Relaxed surfaces of SnPTe3 (R-3)

Miller indices refer to the conventional cell with roughly a = 7.3 Å, c = 20.2 Å. A slab's termination, or an adsorbate's site, needn't be the most stable one. Unless it was free, the lattice is the bulk crystal's, which may come from another functional.

A (0001) slab (4 P, 4 Sn and 12 Te atoms), relaxed in r2SCAN+rVV10:
20
Lattice="7.3623 0 0 -3.6811 6.3759 0 0 0 25.0916" pbc="T T F"
Te -0.735 2.257 7.125
Te 2.094 4.611 7.125
Te -1.359 5.884 7.125
P 0 0 7.822
Sn 3.681 2.125 8.565
Sn 0 4.251 9.405
P 0 0 10.069
Te 5.059 0.467 10.825
Te 1.556 1.762 10.825
Te 4.429 4.148 10.825
Te 2.933 0.103 14.267
Te 5.807 2.489 14.267
Te 2.303 3.784 14.267
P 0 4.251 15.022
Sn 0 0 15.687
Sn 3.681 2.125 16.526
P 0 4.251 17.27
Te 0.735 1.993 17.967
Te -2.322 4.743 17.967
Te 1.587 6.016 17.967

A (10-14) slab (6 P, 6 Sn and 18 Te atoms), relaxed in r2SCAN+rVV10:
30
Lattice="7.3623 0 0 0 11.0724 0 0 0 26.5429" pbc="T T F"
Te 4.579 4.609 7.302
P 4.102 2.217 7.82
Sn 0.451 3.889 8.181
Te 1.679 6.807 8.74
Te 6.151 1.352 9.03
Te 5.218 7.964 9.564
Te 2.554 2.412 9.783
Sn 3.934 5.145 10.137
P 0.146 7.719 10.447
Te 6.589 3.578 10.799
Te 0.943 9.913 11.32
P 0.032 6.145 12.03
Sn 3.701 8.659 12.308
Te 5.095 0.355 12.75
Te 2.319 5.918 12.926
Te 1.362 1.541 13.617
Te 5.949 7.104 13.793
Sn 7.343 9.872 14.235
P 3.649 1.314 14.513
Te 2.738 8.618 15.223
Te 4.455 3.881 15.744
P 3.535 10.812 16.096
Sn 7.109 2.314 16.406
Te 1.127 5.047 16.76
Te 5.826 10.567 16.979
Te 4.892 6.107 17.513
Te 2.002 0.652 17.803
Sn 3.23 3.57 18.362
P 6.942 5.242 18.723
Te 6.465 2.85 19.241

A (10-17) slab (8 P, 8 Sn and 24 Te atoms), relaxed in r2SCAN+rVV10:
40
Lattice="7.3623 0 0 -3.6811 16.482 0 0 0 27.4109" pbc="T T F"
Te 1.482 3.811 7.262
Te 4.738 4.719 7.89
P -0.14 4.988 8.622
Te 0.611 7.325 9.008
Sn 3.558 2.441 9.303
Te 5.236 9.486 9.978
Sn 3.605 6.674 10.241
Te 6.387 1.779 10.508
Te 1.32 10.643 10.488
P -0.126 4.017 10.647
P 3.639 10.818 11.326
Te 2.255 4.095 11.461
Te 4.386 13.163 11.607
Sn -0.049 8.208 11.903
Te 5.783 5.395 12.107
Te 1.592 15.198 12.631
Sn -0.044 12.396 12.895
Te -2.235 16.467 13.094
Te 2.893 7.548 13.159
P 3.641 9.887 13.376
P 3.722 0.056 14.035
Te 4.469 2.396 14.252
Te -1.446 9.959 14.317
Sn 3.725 14.03 14.516
Te 2.089 11.227 14.78
Te 1.579 4.549 15.304
Sn 0.049 1.736 15.508
Te -0.705 13.263 15.804
Te 5.107 5.849 15.95
P 0.043 15.608 16.085
P 0.126 5.926 16.764
Te 0.975 8.165 16.903
Te 2.361 15.783 16.923
Sn 3.757 3.27 17.169
Te 2.126 0.458 17.433
Sn 3.804 7.503 18.107
Te 6.751 2.618 18.403
P 0.14 4.956 18.789
Te 2.625 5.224 19.521
Te 5.88 6.132 20.149
